Relaxed structures from a DFT study of Si substituting for Ti at the (131) twin boundary in C54 TiSi2

They can include metastable forms and reference structures, such as a clean host or a free molecule. Learned potentials proposed many of the starting structures, and made any amorphous part.

A periodic cell (Si97Ti47), relaxed in r2SCAN with the first 24 atoms held:
144
Lattice="6.2638 7.4844 0 -3.5063 7.4844 0 0 0 27.4326" pbc="T T T"
Ti 1.402 2.964 0.413
Si 0.336 5.353 0.404
Si -0.906 8.06 0.448
Si 3.979 8.061 0.448
Ti 2.78 10.448 0.413
Si 1.715 12.837 0.404
Si 0.205 0.773 0.925
Si 1.583 8.257 0.925
Ti -2.142 5.871 0.962
Ti 2.743 5.87 0.962
Si -1.057 3.393 1.124
Si 0.322 10.877 1.124
Si 1.327 4.375 25.55
Ti 0.109 6.912 25.626
Ti 4.994 6.912 25.626
Si 2.706 11.86 25.55
Si -0.995 9.371 25.68
Si 3.89 9.371 25.68
Si -2.344 6.435 25.895
Si 2.541 6.435 25.895
Si 0.037 1.687 26.008
Si 1.417 9.171 26.008
Ti -1.098 4.062 26.09
Ti 0.281 11.545 26.09
Ti 0.243 6.975 2.623
Ti 5.129 6.972 2.622
Si 1.445 4.504 2.732
Si -0.929 9.433 2.668
Si 3.955 9.431 2.665
Si 2.824 11.986 2.728
Ti 0.142 2.377 3.231
Si -1.005 4.832 3.228
Si 3.881 4.832 3.229
Ti 1.521 9.86 3.231
Si -2.205 7.368 3.294
Si 2.681 7.368 3.293
Ti 2.589 3.521 4.987
Si 1.412 5.997 4.963
Si 0.26 8.524 5.007
Si 5.146 8.523 5.007
Ti 3.969 11.001 4.984
Si 2.791 13.476 4.958
Ti -1.033 6.389 5.535
Ti 3.855 6.385 5.534
Si -2.185 8.861 5.506
Si 2.698 8.856 5.505
Si 0.147 3.907 5.567
Si 1.526 11.386 5.567
Si -1.127 2.502 7.21
Ti -3.458 7.51 7.248
Si 0.248 9.989 7.218
Si -2.299 5.039 7.287
Si 2.583 5.049 7.29
Ti 1.42 7.522 7.265
Ti 1.314 2.909 7.834
Si 0.14 5.392 7.794
Ti 2.687 10.382 7.828
Si 1.519 12.87 7.793
Si -1.021 7.917 7.867
Si 3.866 7.904 7.855
Si 0.034 1.543 9.544
Ti -1.133 4.032 9.515
Si -2.293 6.507 9.502
Si 2.583 6.527 9.519
Ti 0.238 11.521 9.525
Si 1.413 9.046 9.597
Si 3.85 9.384 10.043
Si 1.304 4.432 10.117
Ti 5.03 6.897 10.141
Si -1.028 9.385 10.087
Si 2.689 11.907 10.111
Ti 0.137 6.911 10.164
Si 0.033 3.089 11.809
Ti -2.246 8.03 11.841
Si 1.378 10.562 11.793
Si -1.147 5.549 11.9
Si 3.738 5.614 11.948
Ti 2.625 8.08 11.869
Si 5.086 8.515 12.191
Si 1.319 5.833 12.283
Si 2.705 13.29 12.289
Ti 2.458 3.435 12.38
Ti 3.817 10.903 12.379
Si 0.181 8.586 12.61
Si 1.067 2.046 14.056
Ti -0.033 4.495 14.109
Si -1.238 6.939 14.075
Si 3.624 6.942 14.131
Si 2.291 9.562 14.089
Ti 1.356 12.046 14.109
Si 2.531 14.224 14.637
Si 1.261 6.532 14.729
Ti 4.863 9.126 14.665
Si 2.451 4.143 14.832
Si 3.796 11.554 14.837
Si 0.019 8.775 15.133
Si -1.195 5.516 16.333
Ti -2.327 7.985 16.33
Si -0.074 2.963 16.415
Si 3.686 5.573 16.389
Ti 2.459 8.007 16.35
Si 1.294 10.512 16.369
Si 3.747 10.144 16.925
Ti 2.616 12.612 16.937
Ti 1.247 5.07 16.975
Si 4.959 7.629 16.995
Si -1.157 10.157 17.024
Si 0.088 7.442 17.213
Si -0.026 1.489 18.685
Ti -1.211 3.953 18.7
Si -2.384 6.438 18.725
Si 2.5 6.452 18.75
Si 1.352 9.012 18.673
Ti 0.17 11.464 18.706
Si 4.95 6.129 19.212
Ti 3.792 8.599 19.242
Si 1.234 3.57 19.31
Si 0.056 6.072 19.287
Ti -1.086 8.579 19.261
Si 2.612 11.082 19.277
Si 2.507 4.987 20.938
Si 3.892 12.468 20.935
Ti 1.333 7.457 20.989
Ti 6.22 7.451 20.983
Si 0.17 9.931 21.021
Si 5.055 9.923 21.015
Si 1.238 2.093 21.526
Si 2.617 9.59 21.509
Ti 1.448 12.075 21.542
Ti 0.069 4.576 21.565
Si -1.108 7.061 21.594
Si 3.777 7.071 21.582
Ti 2.505 3.457 23.245
Si 5.046 8.46 23.245
Ti 3.885 10.94 23.241
Si 1.354 5.944 23.283
Si 0.16 8.461 23.25
Si 2.733 13.427 23.276
Si 0.06 3.067 23.844
Si -1.081 5.582 23.78
Si 3.806 5.586 23.773
Si 1.439 10.557 23.836
Ti -2.278 8.082 23.868
Ti 2.608 8.084 23.864

A periodic cell (Si97Ti47), relaxed in r2SCAN with the first 24 atoms held:
144
Lattice="6.2638 7.4844 0 -3.5063 7.4844 0 0 0 27.4326" pbc="T T T"
Ti 1.402 2.964 0.413
Si 0.336 5.353 0.404
Si -0.906 8.06 0.448
Si 3.979 8.061 0.448
Ti 2.78 10.448 0.413
Si 1.715 12.837 0.404
Si 0.205 0.773 0.925
Si 1.583 8.257 0.925
Ti -2.142 5.871 0.962
Ti 2.743 5.87 0.962
Si -1.057 3.393 1.124
Si 0.322 10.877 1.124
Si 1.327 4.375 25.55
Ti 0.109 6.912 25.626
Ti 4.994 6.912 25.626
Si 2.706 11.86 25.55
Si -0.995 9.371 25.68
Si 3.89 9.371 25.68
Si -2.344 6.435 25.895
Si 2.541 6.435 25.895
Si 0.037 1.687 26.008
Si 1.417 9.171 26.008
Ti -1.098 4.062 26.09
Ti 0.281 11.545 26.09
Ti 0.247 6.974 2.625
Ti 5.13 6.969 2.618
Si 1.447 4.501 2.732
Si -0.927 9.432 2.667
Si 3.956 9.426 2.656
Si 2.825 11.98 2.722
Ti 0.143 2.376 3.232
Si -1.003 4.832 3.223
Si 3.882 4.829 3.228
Ti 1.523 9.857 3.234
Si -2.202 7.368 3.289
Si 2.685 7.366 3.295
Si 2.797 13.47 4.943
Ti 2.596 3.522 4.995
Si 1.419 6.001 4.966
Si 0.266 8.526 5.019
Si 5.149 8.512 4.996
Ti 3.974 10.988 4.969
Ti -1.026 6.386 5.528
Ti 3.863 6.379 5.537
Si 2.701 8.845 5.502
Si -2.18 8.858 5.496
Si 0.152 3.906 5.558
Si 1.536 11.383 5.562
Si -1.126 2.49 7.178
Si -2.294 4.991 7.226
Ti -3.449 7.495 7.234
Si 0.254 9.998 7.223
Si 2.596 5.061 7.31
Ti 1.428 7.527 7.279
Ti 1.318 2.921 7.831
Si 0.146 5.392 7.775
Ti 2.692 10.363 7.834
Si 1.525 12.852 7.794
Si -1.017 7.941 7.88
Si 3.876 7.9 7.859
Si -2.304 6.358 9.304
Si -0.054 1.559 9.414
Ti -1.122 4.019 9.502
Ti 0.25 11.528 9.542
Si 2.599 6.548 9.55
Si 1.388 9.045 9.608
Si 1.326 4.465 10.11
Si -1.071 9.421 10.137
Si 3.837 9.37 10.087
Si 2.694 11.864 10.141
Ti 0.095 6.908 10.167
Ti 5.069 6.888 10.176
Si -2.411 7.688 11.366
Si 0.061 3.215 11.784
Ti 2.649 8.089 11.936
Si 1.425 10.538 11.858
Si -1.103 5.531 11.973
Si 3.751 5.622 11.998
Si 0.039 8.526 12.228
Si 1.345 5.842 12.314
Si 5.265 8.545 12.292
Si 2.706 13.189 12.337
Ti 2.484 3.476 12.4
Ti 3.88 10.867 12.373
Si 1.025 2.043 14.001
Ti -0.018 4.537 14.126
Si 2.435 9.58 14.138
Ti 1.346 11.985 14.146
Si -1.209 6.939 14.16
Si 3.64 6.914 14.195
Si 1.187 6.702 14.698
Ti 0.025 9.111 14.701
Ti 4.9 9.08 14.726
Si 2.54 14.178 14.652
Si 2.422 4.08 14.869
Si 3.815 11.532 14.85
Ti -2.372 8.002 16.311
Si -0.048 2.99 16.424
Si 3.682 5.526 16.401
Si -1.19 5.553 16.352
Ti 2.514 7.99 16.385
Si 1.324 10.464 16.469
Si -1.119 10.135 16.95
Ti 2.624 12.602 16.942
Ti 1.235 5.111 16.98
Si 0.072 7.601 17.029
Si 4.967 7.597 17.026
Si 3.775 10.13 16.959
Si -0.032 1.499 18.68
Ti -1.207 3.976 18.703
Si -2.386 6.458 18.719
Si 2.499 6.45 18.745
Si 1.344 8.977 18.693
Ti 0.164 11.449 18.717
Si 0.06 6.12 19.235
Si 4.951 6.111 19.226
Si 1.229 3.584 19.294
Ti -1.097 8.592 19.265
Ti 3.793 8.588 19.261
Si 2.613 11.072 19.287
Si 2.507 4.988 20.939
Si 3.887 12.475 20.931
Ti 1.329 7.459 20.993
Ti 6.214 7.461 20.982
Si 0.168 9.933 21.022
Si 5.053 9.935 21.015
Si 1.236 2.105 21.52
Si 2.615 9.589 21.517
Ti 0.066 4.591 21.553
Si -1.113 7.067 21.587
Si 3.775 7.068 21.586
Ti 1.447 12.074 21.551
Ti 2.505 3.458 23.25
Si 5.043 8.463 23.247
Ti 3.884 10.945 23.243
Si 1.354 5.945 23.281
Si 0.158 8.461 23.252
Si 2.732 13.432 23.277
Si 0.058 3.072 23.839
Si -1.08 5.589 23.775
Si 3.806 5.587 23.775
Si 1.439 10.556 23.837
Ti -2.279 8.086 23.869
Ti 2.607 8.085 23.868

A periodic cell (Si97Ti47), relaxed in r2SCAN with the first 24 atoms held:
144
Lattice="6.2638 7.4844 0 -3.5063 7.4844 0 0 0 27.4326" pbc="T T T"
Ti 1.402 2.964 0.413
Si 0.336 5.353 0.404
Si -0.906 8.06 0.448
Si 3.979 8.061 0.448
Ti 2.78 10.448 0.413
Si 1.715 12.837 0.404
Si 0.205 0.773 0.925
Si 1.583 8.257 0.925
Ti -2.142 5.871 0.962
Ti 2.743 5.87 0.962
Si -1.057 3.393 1.124
Si 0.322 10.877 1.124
Si 1.327 4.375 25.55
Ti 0.109 6.912 25.626
Ti 4.994 6.912 25.626
Si 2.706 11.86 25.55
Si -0.995 9.371 25.68
Si 3.89 9.371 25.68
Si -2.344 6.435 25.895
Si 2.541 6.435 25.895
Si 0.037 1.687 26.008
Si 1.417 9.171 26.008
Ti -1.098 4.062 26.09
Ti 0.281 11.545 26.09
Ti 0.283 6.974 2.627
Ti 5.168 6.976 2.628
Si 1.483 4.501 2.735
Si -0.895 9.432 2.668
Si 3.991 9.433 2.671
Si 2.86 11.988 2.736
Ti 0.18 2.379 3.22
Si -0.961 4.836 3.213
Si 3.925 4.84 3.217
Ti 1.559 9.866 3.22
Si -2.161 7.369 3.28
Si 2.723 7.372 3.281
Si 1.495 5.997 4.949
Ti 2.672 3.525 4.984
Si 0.338 8.523 4.994
Si 5.225 8.531 5.009
Ti 4.051 11.018 4.992
Si 2.87 13.491 4.962
Ti -0.95 6.393 5.517
Ti 3.935 6.401 5.527
Si -2.105 8.871 5.49
Si 2.782 8.877 5.486
Si 1.612 11.405 5.549
Si 0.233 3.915 5.55
Si -1.006 2.53 7.215
Ti -3.348 7.53 7.249
Ti 1.548 7.521 7.228
Si 0.378 10 7.194
Si -2.182 5.067 7.294
Si 2.704 5.051 7.275
Ti 1.441 2.917 7.819
Si 0.26 5.399 7.769
Si -0.898 7.9 7.8
Si 3.985 7.933 7.83
Ti 2.816 10.413 7.812
Si 1.638 12.891 7.794
Si 2.739 6.55 9.476
Si -2.167 6.571 9.503
Si 1.582 9.026 9.514
Ti 0.387 11.508 9.523
Si 0.182 1.599 9.575
Ti -0.973 4.088 9.55
Si -0.849 9.315 9.893
Si 1.454 4.517 10.013
Si 4.033 9.447 10.036
Si 2.84 11.99 10.133
Ti 0.283 6.913 10.153
Ti 5.162 6.948 10.179
Si 1.684 10.458 11.648
Ti 2.88 8.05 11.772
Ti -1.981 8.183 11.842
Si 0.259 3.241 11.857
Si 3.822 5.61 11.919
Si -1.088 5.648 11.958
Si -0.649 10.719 12.031
Si 5.352 8.624 12.318
Si 2.782 13.371 12.346
Si 1.385 5.867 12.418
Si 0.511 8.327 12.382
Ti 3.959 10.937 12.392
Si 2.247 9.451 13.99
Ti 1.213 11.916 14.05
Si 0.815 2.022 14.092
Si 3.444 6.873 14.134
Ti -0.18 4.525 14.16
Si -1.437 6.921 14.172
Ti -0.211 9.14 14.647
Si 2.354 14.134 14.734
Si 2.226 4.041 14.802
Si 0.971 6.699 14.763
Ti 4.685 9.041 14.757
Si 3.652 11.501 14.865
Si -1.358 5.508 16.38
Si 3.523 5.485 16.355
Ti -2.543 7.951 16.395
Ti 2.363 7.959 16.376
Si 1.163 10.422 16.434
Si -0.22 2.953 16.452
Si -1.273 10.11 16.944
Ti 1.085 5.095 16.975
Si -0.081 7.579 17.042
Si 4.8 7.552 17.046
Si 3.61 10.108 16.964
Ti 2.458 12.563 16.96
Si -0.158 1.476 18.683
Ti -1.329 3.948 18.71
Si -2.51 6.423 18.733
Si 2.389 6.422 18.727
Si 1.229 8.969 18.674
Ti 0.051 11.428 18.698
Si -0.05 6.101 19.228
Si 4.834 6.091 19.246
Si 1.117 3.564 19.295
Ti -1.216 8.573 19.262
Ti 3.671 8.566 19.276
Si 2.493 11.052 19.3
Si 2.426 4.974 20.928
Si 3.805 12.46 20.936
Ti 1.254 7.447 20.98
Ti 6.136 7.443 20.987
Si 0.086 9.916 21.009
Si 4.975 9.915 21.016
Si 1.161 2.094 21.529
Si 2.54 9.58 21.53
Ti -0.01 4.576 21.558
Si -1.185 7.056 21.59
Si 3.699 7.051 21.596
Ti 1.368 12.059 21.561
Ti 2.465 3.451 23.243
Si 0.118 8.456 23.246
Si 5.002 8.455 23.248
Ti 3.845 10.935 23.245
Si 1.311 5.936 23.274
Si 2.689 13.418 23.279
Si 0.023 3.066 23.845
Si -1.114 5.585 23.779
Si 3.77 5.585 23.779
Si 1.401 10.551 23.845
Ti -2.315 8.079 23.873
Ti 2.568 8.079 23.874

A periodic cell (Si97Ti47), relaxed in r2SCAN with the first 24 atoms held:
144
Lattice="6.2638 7.4844 0 -3.5063 7.4844 0 0 0 27.4326" pbc="T T T"
Ti 1.402 2.964 0.413
Si 0.336 5.353 0.404
Si -0.906 8.06 0.448
Si 3.979 8.061 0.448
Ti 2.78 10.448 0.413
Si 1.715 12.837 0.404
Si 0.205 0.773 0.925
Si 1.583 8.257 0.925
Ti -2.142 5.871 0.962
Ti 2.743 5.87 0.962
Si -1.057 3.393 1.124
Si 0.322 10.877 1.124
Si 1.327 4.375 25.55
Ti 0.109 6.912 25.626
Ti 4.994 6.912 25.626
Si 2.706 11.86 25.55
Si -0.995 9.371 25.68
Si 3.89 9.371 25.68
Si -2.344 6.435 25.895
Si 2.541 6.435 25.895
Si 0.037 1.687 26.008
Si 1.417 9.171 26.008
Ti -1.098 4.062 26.09
Ti 0.281 11.545 26.09
Ti 0.283 6.983 2.63
Ti 5.168 6.982 2.627
Si 1.481 4.511 2.737
Si -0.895 9.439 2.672
Si 3.991 9.439 2.671
Si 2.861 11.993 2.736
Ti 0.182 2.388 3.219
Si -0.96 4.846 3.216
Si 3.925 4.845 3.213
Ti 1.56 9.872 3.216
Si -2.162 7.379 3.28
Si 2.723 7.379 3.28
Ti 2.669 3.545 4.986
Si 1.493 6.017 4.958
Si 0.34 8.541 5.002
Si 5.225 8.54 5.004
Ti 4.049 11.026 4.987
Si 2.873 13.503 4.959
Ti -0.947 6.416 5.521
Ti 3.936 6.412 5.516
Si -2.1 8.89 5.491
Si 2.783 8.884 5.482
Si 1.608 11.415 5.545
Si 0.231 3.935 5.552
Si -1.003 2.536 7.201
Ti -3.337 7.548 7.245
Ti 1.545 7.554 7.246
Si 0.372 10.024 7.208
Si -2.178 5.083 7.29
Si 2.707 5.086 7.285
Ti 1.439 2.947 7.807
Si 0.268 5.435 7.78
Si -0.896 7.948 7.835
Si 3.99 7.935 7.832
Ti 2.819 10.419 7.783
Si 1.644 12.912 7.763
Si 0.19 1.59 9.528
Ti -0.982 4.09 9.503
Si -2.138 6.578 9.509
Si 2.742 6.557 9.516
Si 1.564 9.108 9.547
Ti 0.399 11.58 9.507
Si 4.021 9.447 9.996
Si -0.874 9.473 10.046
Si 1.469 4.487 10.107
Si 2.851 11.982 10.066
Ti 0.302 6.972 10.185
Ti 5.182 6.951 10.17
Si 1.583 10.614 11.647
Si 0.198 3.179 11.748
Ti -2.014 8.111 11.793
Ti 2.866 8.11 11.788
Si -1.025 5.623 11.91
Si 3.89 5.628 11.941
Si 5.335 8.614 12.242
Si 0.435 8.607 12.342
Ti 4.003 10.916 12.31
Ti 2.635 3.469 12.45
Si 1.452 5.856 12.382
Si 2.86 13.339 12.367
Si 0.899 1.975 14.006
Si 2.278 9.331 13.995
Ti -0.099 4.489 14.099
Si -1.365 6.923 14.133
Si 3.4 7.034 14.12
Si 1.054 11.602 14.504
Si 2.381 14.156 14.598
Ti 4.746 9.08 14.717
Si 0.999 6.672 14.768
Ti -0.138 9.087 14.793
Si 3.666 11.517 14.764
Si 2.194 3.966 14.967
Si -1.35 5.499 16.312
Ti -2.53 7.945 16.332
Si -0.207 2.955 16.428
Ti 2.374 7.952 16.403
Si 3.49 5.523 16.491
Si 1.163 10.299 16.661
Si 3.627 10.124 16.902
Ti 2.432 12.529 16.861
Ti 1.084 5.084 16.99
Si 4.825 7.568 17.004
Si -1.282 10.077 17.015
Si -0.087 7.55 17.065
Si -0.149 1.465 18.675
Ti -1.33 3.932 18.68
Si -2.518 6.394 18.688
Ti 0.048 11.406 18.734
Si 2.38 6.401 18.771
Si 1.222 8.915 18.752
Si 4.838 6.077 19.23
Si 1.108 3.544 19.32
Si -0.061 6.074 19.253
Ti -1.227 8.533 19.29
Ti 3.683 8.551 19.267
Si 2.504 11.035 19.29
Si 2.422 4.96 20.947
Si 3.809 12.451 20.919
Ti 1.249 7.422 21.001
Ti 6.137 7.432 20.963
Si 0.08 9.896 21.029
Si 4.969 9.906 21.007
Si 1.157 2.08 21.539
Si 2.539 9.562 21.53
Ti -0.013 4.563 21.566
Si -1.193 7.038 21.605
Si 3.706 7.04 21.595
Ti 1.37 12.045 21.552
Si 5.004 8.447 23.245
Ti 3.843 10.929 23.239
Ti 2.464 3.441 23.251
Si 1.31 5.923 23.288
Si 0.117 8.444 23.257
Si 2.687 13.414 23.27
Si 0.02 3.06 23.848
Si -1.117 5.579 23.783
Si 3.772 5.577 23.779
Si 1.403 10.546 23.844
Ti -2.318 8.072 23.876
Ti 2.571 8.074 23.872

A periodic cell (Si97Ti47), relaxed in r2SCAN with the first 24 atoms held:
144
Lattice="6.2638 7.4844 0 -3.5063 7.4844 0 0 0 27.4326" pbc="T T T"
Ti 1.402 2.964 0.413
Si 0.336 5.353 0.404
Si -0.906 8.06 0.448
Si 3.979 8.061 0.448
Ti 2.78 10.448 0.413
Si 1.715 12.837 0.404
Si 0.205 0.773 0.925
Si 1.583 8.257 0.925
Ti -2.142 5.871 0.962
Ti 2.743 5.87 0.962
Si -1.057 3.393 1.124
Si 0.322 10.877 1.124
Si 1.327 4.375 25.55
Ti 0.109 6.912 25.626
Ti 4.994 6.912 25.626
Si 2.706 11.86 25.55
Si -0.995 9.371 25.68
Si 3.89 9.371 25.68
Si -2.344 6.435 25.895
Si 2.541 6.435 25.895
Si 0.037 1.687 26.008
Si 1.417 9.171 26.008
Ti -1.098 4.062 26.09
Ti 0.281 11.545 26.09
Ti 0.243 6.975 2.621
Ti 5.129 6.974 2.62
Si 1.445 4.504 2.729
Si -0.93 9.434 2.664
Si 3.955 9.433 2.665
Si 2.824 11.988 2.729
Ti 0.142 2.378 3.229
Si -1.005 4.833 3.227
Si 3.881 4.833 3.224
Ti 1.521 9.862 3.228
Si -2.204 7.371 3.291
Si 2.68 7.37 3.288
Ti 2.589 3.523 4.98
Si 1.412 5.998 4.958
Si 0.259 8.527 5.003
Si 5.145 8.526 5.006
Ti 3.969 11.008 4.987
Si 2.792 13.483 4.959
Ti -1.031 6.391 5.532
Ti 3.854 6.388 5.524
Si -2.188 8.863 5.503
Si 2.698 8.859 5.494
Si 0.149 3.91 5.565
Si 1.525 11.393 5.558
Si -1.128 2.509 7.204
Si 0.245 9.991 7.202
Si 2.585 5.05 7.281
Si -2.297 5.052 7.29
Ti -3.46 7.522 7.256
Ti 1.421 7.523 7.252
Ti 1.31 2.91 7.831
Si 0.14 5.395 7.796
Si 3.862 7.91 7.844
Ti 2.688 10.393 7.807
Si 1.518 12.876 7.781
Si -1.021 7.918 7.865
Si 0.023 1.557 9.547
Ti -1.136 4.05 9.523
Si -2.291 6.533 9.526
Si 2.583 6.518 9.504
Si 1.4 9.043 9.533
Ti 0.238 11.528 9.505
Si 3.835 9.411 10.027
Si 1.31 4.434 10.118
Ti 5.019 6.903 10.134
Si -1.045 9.398 10.073
Si 2.685 11.924 10.105
Ti 0.147 6.915 10.164
Si 0.03 3.132 11.831
Ti 2.657 8.059 11.819
Si 1.399 10.604 11.765
Si 3.719 5.598 11.923
Ti -2.23 8.077 11.925
Si -1.155 5.62 11.963
Si 5.081 8.555 12.152
Si 1.318 5.834 12.31
Si 0.245 8.567 12.299
Si 2.67 13.295 12.278
Ti 2.459 3.44 12.367
Ti 3.81 10.921 12.378
Si 2.259 9.552 14.046
Si 0.936 2.135 14.051
Ti -0.08 4.532 14.124
Si -1.349 6.867 14.139
Si 3.57 6.907 14.117
Ti 1.291 12.006 14.103
Ti 4.76 9.116 14.64
Si 2.503 14.275 14.636
Si 1.088 6.701 14.701
Ti -0.158 9.039 14.807
Si 3.725 11.566 14.829
Si 2.37 4.032 14.857
Si 3.659 5.56 16.341
Ti 2.497 8.003 16.331
Si -0.168 3.005 16.415
Si -1.183 5.395 16.398
Si 1.269 10.483 16.444
Si -2.133 7.871 16.715
Si 5.009 7.667 16.919
Si 3.703 10.16 16.938
Ti 2.607 12.643 16.941
Ti 1.22 5.067 16.98
Si -1.154 10.174 16.979
Si 0.185 7.492 17.116
Ti -1.219 3.949 18.714
Si 2.508 6.456 18.72
Si 1.343 9.011 18.681
Ti 0.163 11.472 18.706
Si -0.05 1.535 18.768
Si -2.383 6.339 18.875
Si 4.939 6.147 19.187
Ti -1.105 8.552 19.246
Ti 3.794 8.6 19.227
Si 1.238 3.586 19.321
Si 0.072 6.082 19.26
Si 2.596 11.086 19.298
Si 2.509 4.998 20.941
Ti 6.22 7.446 20.979
Ti 1.332 7.458 20.982
Si 0.161 9.922 21.011
Si 5.048 9.917 21.028
Si 3.889 12.449 20.971
Si 1.234 2.092 21.531
Si 2.614 9.585 21.517
Ti 1.441 12.069 21.549
Ti 0.075 4.574 21.571
Si -1.103 7.057 21.601
Si 3.777 7.071 21.582
Ti 2.507 3.458 23.239
Si 1.354 5.947 23.283
Si 0.162 8.462 23.252
Si 5.046 8.454 23.254
Ti 3.885 10.933 23.25
Si 2.728 13.424 23.282
Si 0.063 3.063 23.846
Si -1.079 5.58 23.783
Si 3.807 5.587 23.774
Si 1.438 10.555 23.84
Ti -2.277 8.078 23.87
Ti 2.609 8.084 23.865

A periodic cell (Si97Ti47), relaxed in r2SCAN with the first 24 atoms held:
144
Lattice="6.2638 7.4844 0 -3.5063 7.4844 0 0 0 27.4326" pbc="T T T"
Ti 1.402 2.964 0.413
Si 0.336 5.353 0.404
Si -0.906 8.06 0.448
Si 3.979 8.061 0.448
Ti 2.78 10.448 0.413
Si 1.715 12.837 0.404
Si 0.205 0.773 0.925
Si 1.583 8.257 0.925
Ti -2.142 5.871 0.962
Ti 2.743 5.87 0.962
Si -1.057 3.393 1.124
Si 0.322 10.877 1.124
Si 1.327 4.375 25.55
Ti 0.109 6.912 25.626
Ti 4.994 6.912 25.626
Si 2.706 11.86 25.55
Si -0.995 9.371 25.68
Si 3.89 9.371 25.68
Si -2.344 6.435 25.895
Si 2.541 6.435 25.895
Si 0.037 1.687 26.008
Si 1.417 9.171 26.008
Ti -1.098 4.062 26.09
Ti 0.281 11.545 26.09
Ti 0.241 6.968 2.626
Ti 5.129 6.963 2.629
Si 1.438 4.494 2.729
Si -0.938 9.424 2.661
Si 3.959 9.42 2.661
Si 2.821 11.972 2.728
Si -1.011 4.826 3.237
Si 3.869 4.815 3.223
Ti 1.516 9.837 3.221
Ti 0.137 2.367 3.25
Si -2.204 7.364 3.308
Si 2.678 7.354 3.29
Ti 2.571 3.493 4.987
Si 1.398 5.978 4.961
Si 0.24 8.509 5.012
Si 5.134 8.504 5.02
Ti 3.975 10.981 4.99
Si 2.793 13.456 4.963
Ti 3.843 6.355 5.527
Si -2.21 8.83 5.543
Si 2.681 8.828 5.483
Si 1.52 11.322 5.487
Si 0.144 3.897 5.583
Ti -1.039 6.374 5.567
Si -1.118 2.495 7.223
Si 0.23 9.975 7.203
Si -2.285 5.028 7.326
Si 2.547 5.036 7.297
Ti 1.402 7.512 7.275
Ti 2.765 14.949 7.325
Si 1.51 12.687 7.552
Si 0.132 5.382 7.843
Si 3.815 7.949 7.764
Ti 2.7 10.358 7.838
Ti 1.294 2.885 7.89
Si -1.042 7.915 7.925
Si 2.556 6.534 9.538
Ti 0.272 11.569 9.516
Ti -1.122 4.002 9.572
Si -2.298 6.54 9.622
Si 4.985 6.511 9.561
Si 1.385 9.039 9.577
Si 0.023 1.457 9.695
Si -1.041 9.415 10.067
Si 3.792 9.414 10.114
Si 2.727 11.815 10.145
Si 1.32 4.422 10.175
Ti 0.146 6.9 10.168
Si 1.421 10.636 11.875
Si 0.029 3.052 11.987
Si -1.104 5.642 12.015
Si 3.776 5.733 11.952
Ti -2.223 8.115 11.994
Ti 2.604 8.107 11.995
Si 5.073 8.33 12.002
Si 0.196 8.577 12.164
Si 1.346 5.819 12.301
Si 2.75 13.383 12.335
Ti 2.494 3.496 12.366
Ti 3.841 10.98 12.377
Ti 1.385 12.076 14.111
Si 1.125 2.198 14.179
Ti 0.009 4.573 14.167
Si -1.182 6.95 14.202
Si 3.698 6.974 14.202
Si 2.477 9.678 14.157
Si 1.22 6.774 14.62
Ti 4.968 9.178 14.564
Ti 0.072 9.144 14.663
Si 2.585 14.246 14.669
Si 2.477 4.162 14.833
Si 3.839 11.651 14.84
Si -0.045 3.017 16.445
Si -1.171 5.582 16.401
Si 3.718 5.584 16.396
Ti -2.342 8.039 16.353
Ti 2.536 8.039 16.357
Si 1.339 10.506 16.457
Ti 1.265 5.153 16.943
Si -1.097 10.183 16.937
Si 3.792 10.177 16.923
Si 0.102 7.645 17.007
Si 4.987 7.656 16.996
Ti 2.641 12.635 16.952
Si -0.017 1.528 18.678
Ti -1.197 3.996 18.701
Si -2.372 6.484 18.731
Si 2.511 6.484 18.729
Si 1.359 9.012 18.68
Ti 0.182 11.487 18.705
Si 0.074 6.141 19.221
Si 4.959 6.149 19.216
Ti -1.081 8.619 19.248
Ti 3.804 8.623 19.244
Si 1.246 3.612 19.282
Si 2.625 11.1 19.278
Si 2.517 5.011 20.93
Si 3.896 12.493 20.929
Ti 1.337 7.48 20.983
Ti 6.222 7.481 20.981
Si 0.176 9.954 21.013
Si 5.058 9.955 21.013
Si 1.243 2.125 21.51
Ti 0.076 4.61 21.544
Si 2.622 9.608 21.512
Ti 1.455 12.095 21.541
Si -1.103 7.087 21.579
Si 3.782 7.087 21.578
Ti 2.509 3.471 23.242
Si 0.163 8.476 23.245
Si 5.048 8.476 23.246
Ti 3.888 10.955 23.243
Si 1.358 5.958 23.276
Si 2.735 13.443 23.275
Si 0.063 3.081 23.834
Si -1.076 5.598 23.77
Si 3.809 5.598 23.77
Si 1.442 10.566 23.834
Ti -2.275 8.094 23.865
Ti 2.611 8.095 23.865
